Relaxed crystal structures

VNiSi (Pnma), relaxed in r2SCAN:
{"group": "Pnma", "cell": {"a": 5.912, "b": 3.616, "c": 6.841}, "sites": [["V", "4c", 0.0251, 0.25, 0.1755], ["Ni", "4c", 0.145, 0.25, 0.56], ["Si", "4c", 0.2666, 0.25, 0.8748]]}

Ni2VTe3 (P21/m), relaxed in r2SCAN:
{"group": "P2_1/m", "cell": {"a": 7.651, "b": 3.732, "c": 10.324, "beta": 109.82}, "sites": [["Ni", "2e", 0.0413, 0.25, 0.4375], ["Ni", "2e", 0.59, 0.25, 0.087], ["V", "2e", 0.2062, 0.25, 0.6984], ["Te", "2e", 0.567, 0.25, 0.8353], ["Te", "2e", 0.7282, 0.25, 0.4899], ["Te", "2e", 0.9384, 0.25, 0.1778]]}
